Relaxed point defects in FeSi (Pm-3m)

Each is one defect in a periodic cell, named by the atoms that it adds and removes. Nearby atoms may have rearranged, and its site needn't be the most stable one. Unless it was free, the lattice is the bulk crystal's, which may come from another functional.

Nb in place of one Fe atom (Fe31NbSi32), relaxed in r2SCAN:
64
Lattice="5.4538 -5.4538 -5.4538 5.4538 5.4538 -5.4538 5.4538 5.4538 5.4538" pbc="T T T"
Fe 8.159 0.002 -8.154
Si 6.812 -1.352 -6.807
Si 6.812 1.357 -6.807
Si 9.556 1.357 -6.807
Fe 5.457 -2.637 -5.452
Fe 5.458 0.003 -5.453
Fe 8.184 0.002 -5.452
Fe 5.457 2.642 -5.452
Fe 8.21 2.704 -5.452
Fe 10.911 2.729 -5.452
Si 4.103 -1.352 -4.098
Si 6.812 -1.352 -4.098
Si 4.103 1.357 -4.097
Si 6.812 1.357 -4.098
Si 9.556 1.357 -4.098
Si 9.557 4.101 -4.098
Si 12.266 4.101 -4.097
Si 4.047 -4.042 -4.042
Si 4.047 4.046 -4.043
Si 6.868 4.045 -4.042
Fe 2.756 0.002 -2.751
Fe 8.159 0.002 -2.75
Fe 10.911 2.754 -2.751
Fe 2.731 -2.725 -2.725
Fe 5.457 -2.7 -2.7
Fe 5.457 0.002 -2.726
Fe 2.731 2.729 -2.725
Fe 5.457 2.704 -2.7
Fe 8.185 2.729 -2.725
Fe 8.209 5.456 -2.7
Fe 10.911 5.456 -2.725
Fe 5.456 5.456 -2.638
Si 1.415 -1.409 -1.409
Si 4.103 -1.353 -1.353
Si 6.812 -1.353 -1.353
Si 1.415 1.414 -1.41
Si 4.103 1.357 -1.353
Si 6.812 1.357 -1.354
Si 9.501 1.412 -1.409
Si 4.103 4.101 -1.353
Si 6.812 4.101 -1.353
Si 9.556 4.102 -1.353
Si 6.812 6.811 -1.353
Si 9.556 6.811 -1.353
Nb 0.008 0.003 0.001
Fe 2.82 0.002 0.001
Fe 5.459 0.002 0.001
Fe 8.099 0.002 0.002
Fe 5.457 2.729 0.001
Fe 2.756 2.754 0.001
Fe 8.159 2.754 0.001
Fe 5.458 5.456 0.001
Fe 8.184 5.456 0.001
Fe 8.159 8.158 0.001
Si 1.415 1.414 1.413
Si 4.103 1.357 1.356
Si 6.812 1.357 1.356
Si 4.103 4.101 1.356
Si 6.812 4.101 1.356
Si 6.812 6.811 1.356
Fe 5.457 5.456 2.641
Fe 2.731 2.729 2.728
Fe 5.457 2.704 2.703
Si 4.048 4.046 4.045

Nb in place of one Si atom (Fe32NbSi31, net moment 2.1 μB), relaxed in r2SCAN:
64
Lattice="5.4538 -5.4538 -5.4538 5.4538 5.4538 -5.4538 5.4538 5.4538 5.4538" pbc="T T T"
Si 6.82 1.366 -6.817
Si 9.533 1.367 -6.805
Fe 5.458 0.008 -5.452
Fe 8.182 0.01 -5.456
Fe 8.183 2.722 -5.451
Fe 5.464 2.719 -5.447
Fe 10.908 2.727 -5.444
Si 6.832 -1.337 -4.078
Si 4.093 1.366 -4.09
Si 6.822 1.365 -4.088
Si 9.546 1.365 -4.089
Si 6.822 4.064 -4.089
Si 9.559 4.078 -4.088
Si 12.275 4.091 -4.09
Fe 5.395 -2.689 -2.689
Fe 5.454 0.01 -2.728
Fe 8.181 0.034 -2.729
Fe 5.459 2.723 -2.727
Fe 8.183 2.719 -2.727
Fe 10.913 2.727 -2.732
Fe 5.416 5.415 -2.681
Fe 8.22 5.394 -2.689
Fe 10.919 5.452 -2.728
Fe 13.632 5.457 -2.727
Si 4.092 -1.363 -1.364
Si 6.827 -1.355 -1.356
Si 4.105 1.366 -1.377
Si 6.822 1.365 -1.364
Si 9.536 1.366 -1.374
Si 4.092 4.091 -1.364
Si 6.822 4.078 -1.351
Si 9.546 4.091 -1.364
Si 12.276 4.103 -1.377
Si 9.554 6.826 -1.356
Si 6.832 6.831 -1.338
Fe 2.767 2.766 -0.061
Fe 2.775 -0.039 -0.04
Fe 5.464 0.003 0.002
Fe 8.175 0.008 0.007
Fe 5.466 2.727 -0.002
Fe 8.178 2.727 0.003
Fe 10.87 2.774 -0.04
Fe 5.458 5.457 0.007
Fe 8.182 5.452 0.009
Fe 8.182 8.18 0.034
Nb 1.374 1.372 1.371
Si 4.118 1.377 1.376
Si 6.82 1.366 1.366
Si 9.519 1.366 1.365
Si 4.1 4.099 1.371
Si 6.82 4.091 1.365
Si 9.533 4.104 1.366
Si 6.822 6.82 1.364
Si 9.536 9.534 1.365
Fe 5.49 2.726 2.725
Fe 8.175 2.727 2.727
Fe 5.463 5.462 2.718
Fe 8.183 5.457 2.721
Fe 8.183 8.181 2.718
Fe 2.786 2.784 2.784
Si 4.094 4.092 4.091
Si 6.821 4.08 4.08
Si 6.822 6.82 4.063
Fe 5.414 5.413 5.412
